Relaxed crystal structures

K2Pd3Se4 (Fddd), relaxed in r2SCAN+rVV10:
{"group": "Fddd", "origin": 2, "cell": {"a": 6.32, "b": 10.888, "c": 25.973}, "sites": [["K", "16g", 0.125, 0.125, 0.5513], ["Pd", "8a", 0.125, 0.125, 0.125], ["Pd", "16g", 0.125, 0.125, 0.3741], ["Se", "32h", 0.1189, 0.2922, 0.0609]]}

K3SbSe3 (P213), relaxed in r2SCAN+rVV10:
{"group": "P2_13", "cell": {"a": 9.711}, "sites": [["K", "4a", 0.0751, 0.0751, 0.0751], ["K", "4a", 0.3138, 0.3138, 0.3138], ["K", "4a", 0.8203, 0.8203, 0.8203], ["Sb", "4a", 0.5313, 0.5313, 0.5313], ["Se", "12b", 0.0023, 0.2215, 0.3936]]}

K2Ni3Se4 (Fddd), relaxed in r2SCAN+rVV10:
{"group": "Fddd", "origin": 2, "cell": {"a": 5.984, "b": 10.37, "c": 26.095}, "sites": [["K", "16g", 0.125, 0.125, 0.5499], ["Ni", "8a", 0.125, 0.125, 0.125], ["Ni", "16g", 0.125, 0.125, 0.3742], ["Se", "32h", 0.1203, 0.292, 0.0658]]}

K2GeSe4 (P21/c), relaxed in r2SCAN+rVV10:
{"group": "P2_1/c", "cell": {"a": 11.92, "b": 8.136, "c": 8.894, "beta": 105.4}, "sites": [["K", "4e", 0.0482, 0.0709, 0.2253], ["K", "4e", 0.3488, 0.0858, 0.6864], ["Ge", "4e", 0.2566, 0.6308, 0.542], ["Se", "4e", 0.1234, 0.6687, 0.0383], ["Se", "4e", 0.1999, 0.1309, 0.9548], ["Se", "4e", 0.3584, 0.5414, 0.8032], ["Se", "4e", 0.4235, 0.7209, 0.4523]]}

Cs2TeSe3 (P21/c), relaxed in r2SCAN+rVV10:
{"group": "P2_1/c", "cell": {"a": 10.061, "b": 7.102, "c": 13.839, "beta": 101.09}, "sites": [["Cs", "4e", 0.0555, 0.2, 0.1088], ["Cs", "4e", 0.3432, 0.1745, 0.4195], ["Te", "4e", 0.277, 0.7361, 0.1689], ["Se", "4e", 0.0259, 0.6865, 0.1504], ["Se", "4e", 0.3045, 0.6667, 0.5003], ["Se", "4e", 0.3883, 0.0793, 0.6902]]}
